Relaxed structures: P63/mmc Nb4AlC3(0001) on P-6m2 ZrTe(10-10)

5 cells of Nb4AlC3(0001) on 3 of ZrTe(10-10), with [1-100] along [1-21-3]; the film is strained by +4.0% and −0.6% in the plane and −1.2% along its normal. The learned potential PET-MAD placed the film on the substrate, for up to three pairs of terminations. DFT then relaxed up to 6 Å on each side of the interface, with the rest of the substrate held and the rest of the film rigid, and the same atoms of each slab alone.

The interface (5 Al, 15 C, 20 Nb, 12 Te and 12 Zr atoms), relaxed in r2SCAN+rVV10:
64
Lattice="3.7854 3.8735 0 -7.5708 3.8735 0 0 0 35.84" pbc="T T F"
Zr -5.69 3.875 6.647
Zr -1.905 3.875 6.647
Zr 1.881 3.875 6.647
Te -0.01 1.937 7.398
Te -3.796 5.81 7.398
Te -0.01 5.81 7.398
Zr -3.788 3.872 9.607
Zr -0.003 3.872 9.607
Zr 3.782 3.872 9.607
Te -1.895 1.936 10.723
Te 1.89 1.936 10.723
Te -1.895 5.809 10.723
Zr -5.68 3.874 12.914
Zr -1.904 3.872 12.909
Zr 1.9 3.879 12.91
Te 0.003 1.948 13.989
Te -3.788 5.81 14.003
Te -0.006 5.803 13.993
Zr 0.009 0.02 16.17
Zr -3.795 3.867 16.19
Zr -0.006 3.875 16.195
Te -1.897 1.933 17.232
Te -1.899 5.818 17.242
Te 1.89 1.944 17.25
Nb -4.465 2.658 19.645
Nb -1.481 3.457 19.594
Nb 1.577 4.158 19.572
Nb -3.755 5.745 19.561
Nb 0.78 1.09 19.665
C -2.716 2.104 20.735
C 0.28 2.898 20.736
C -5.009 4.446 20.737
C 3.309 3.645 20.76
C -1.987 5.236 20.753
Nb -0.993 1.601 22.024
Nb 2.053 2.368 22.043
Nb -3.247 3.941 22.042
Nb -0.207 4.686 22.025
Nb -2.494 7.014 22.026
C 0.789 1.076 23.371
C -4.505 2.624 23.362
C -1.48 3.4 23.358
C 1.547 4.17 23.362
C -3.754 5.719 23.361
Nb -2.743 2.097 24.677
Nb 0.286 2.871 24.677
Nb 3.314 3.646 24.677
Nb -5.014 4.421 24.677
Nb -1.985 5.196 24.677
C -0.98 1.571 25.969
C 2.048 2.346 25.969
C -3.251 3.896 25.969
C -0.223 4.67 25.969
C -2.494 6.994 25.969
Nb 0.786 1.048 27.123
Nb -4.514 2.598 27.123
Nb -1.485 3.372 27.123
Nb 1.543 4.147 27.123
Nb -3.757 5.696 27.123
Al -2.747 2.065 29.31
Al 0.282 2.84 29.31
Al 3.31 3.615 29.31
Al -5.018 4.389 29.31
Al -1.99 5.164 29.31

The strained slab of P63/mmc Nb4AlC3(0001) alone (5 Al, 15 C and 20 Nb atoms), relaxed in r2SCAN+rVV10:
40
Lattice="3.7854 3.8735 0 -7.5708 3.8735 0 0 0 23.04" pbc="T T F"
Nb 0.788 1.121 6.672
Nb -4.512 2.67 6.672
Nb -1.483 3.445 6.672
Nb 1.545 4.219 6.672
Nb -3.755 5.769 6.672
C -2.751 2.141 7.775
C 0.277 2.916 7.775
C 3.306 3.691 7.775
C -5.022 4.465 7.775
C -1.994 5.24 7.775
Nb -0.99 1.619 9.096
Nb 2.038 2.393 9.096
Nb -3.261 3.943 9.096
Nb -0.233 4.718 9.096
Nb -2.504 7.042 9.096
C 0.776 1.093 10.423
C -4.523 2.642 10.423
C -1.495 3.417 10.423
C 1.533 4.191 10.423
C -3.766 5.741 10.423
Nb -2.759 2.113 11.73
Nb 0.269 2.888 11.73
Nb 3.297 3.663 11.73
Nb -5.031 4.437 11.73
Nb -2.002 5.212 11.73
C -0.997 1.588 13.022
C 2.032 2.363 13.022
C -3.268 3.912 13.022
C -0.24 4.687 13.022
C -2.511 7.011 13.022
Nb 0.769 1.065 14.175
Nb -4.531 2.614 14.175
Nb -1.502 3.389 14.175
Nb 1.526 4.163 14.175
Nb -3.774 5.713 14.175
Al -2.764 2.082 16.363
Al 0.265 2.856 16.363
Al 3.293 3.631 16.363
Al -5.035 4.406 16.363
Al -2.007 5.18 16.363

The interface (5 Al, 15 C, 20 Nb, 12 Te and 12 Zr atoms), relaxed in r2SCAN+rVV10:
64
Lattice="3.7854 3.8735 0 -7.5708 3.8735 0 0 0 35.84" pbc="T T F"
Zr -5.69 3.875 6.569
Zr -1.905 3.875 6.569
Zr 1.881 3.875 6.569
Te -0.01 1.937 7.32
Te -3.796 5.81 7.32
Te -0.01 5.81 7.32
Zr -3.788 3.872 9.529
Zr -0.003 3.872 9.529
Zr 3.782 3.872 9.529
Te -1.895 1.936 10.644
Te 1.89 1.936 10.644
Te -1.895 5.809 10.644
Zr -5.696 3.865 12.835
Zr -1.888 3.877 12.83
Zr 1.918 3.883 12.834
Te -3.779 1.939 13.939
Te 0.009 1.971 13.907
Te -3.785 5.779 13.911
Zr -7.556 3.878 15.996
Zr -3.738 3.852 16.148
Zr -0.028 3.905 16.15
Te -5.677 5.806 17.14
Te -1.835 1.894 17.228
Te -1.912 5.875 17.24
Al -3.539 3.526 19.499
Al -0.356 4.127 19.495
Al -1.228 1.11 19.713
Al 1.729 1.789 19.743
Al -2.723 6.533 19.715
Nb -3.01 1.628 21.774
Nb 0.027 2.392 21.806
Nb 3.047 3.161 21.794
Nb -5.268 3.941 21.806
Nb -2.233 4.71 21.774
C 0.535 0.594 22.985
C -1.741 2.914 22.972
C 1.287 3.703 22.979
C -3.998 5.24 22.979
C -0.984 6.013 22.973
Nb -1.23 1.114 24.26
Nb 1.802 1.889 24.267
Nb -3.497 3.439 24.256
Nb -0.47 4.215 24.255
Nb -2.742 6.535 24.259
C -2.992 1.641 25.582
C 0.036 2.416 25.582
C 3.064 3.191 25.582
C -5.264 3.966 25.582
C -2.235 4.74 25.582
Nb 0.544 0.629 26.865
Nb -1.727 2.953 26.865
Nb 1.301 3.728 26.865
Nb -3.998 5.277 26.865
Nb -0.97 6.052 26.865
C -1.22 1.149 28.215
C 1.808 1.923 28.215
C -3.491 3.473 28.215
C -0.463 4.247 28.215
C -2.734 6.571 28.215
Nb -2.984 1.674 29.306
Nb 0.044 2.449 29.306
Nb 3.073 3.223 29.306
Nb -5.255 3.998 29.306
Nb -2.227 4.773 29.306

The strained slab of P63/mmc Nb4AlC3(0001) alone (5 Al, 15 C and 20 Nb atoms), relaxed in r2SCAN+rVV10:
40
Lattice="3.7854 3.8735 0 -7.5708 3.8735 0 0 0 23.04" pbc="T T F"
Al -1.209 1.115 6.65
Al 1.819 1.89 6.65
Al -3.481 3.439 6.65
Al -0.452 4.214 6.65
Al -2.724 6.538 6.65
Nb -2.98 1.644 8.853
Nb 0.049 2.419 8.853
Nb 3.077 3.194 8.853
Nb -5.251 3.969 8.853
Nb -2.223 4.743 8.853
C 0.557 0.62 10.036
C -1.714 2.944 10.036
C 1.314 3.718 10.036
C -3.985 5.268 10.036
C -0.957 6.043 10.036
Nb -1.205 1.135 11.32
Nb 1.823 1.91 11.32
Nb -3.476 3.459 11.32
Nb -0.448 4.234 11.32
Nb -2.719 6.558 11.32
C -2.969 1.665 12.639
C 0.059 2.44 12.639
C 3.088 3.215 12.639
C -5.24 3.99 12.639
C -2.212 4.764 12.639
Nb 0.568 0.653 13.922
Nb -1.703 2.977 13.922
Nb 1.325 3.752 13.922
Nb -3.975 5.301 13.922
Nb -0.946 6.076 13.922
C -1.196 1.172 15.273
C 1.832 1.947 15.273
C -3.468 3.496 15.273
C -0.439 4.271 15.273
C -2.711 6.595 15.273
Nb -2.96 1.698 16.363
Nb 0.068 2.473 16.363
Nb 3.096 3.247 16.363
Nb -5.232 4.022 16.363
Nb -2.203 4.797 16.363
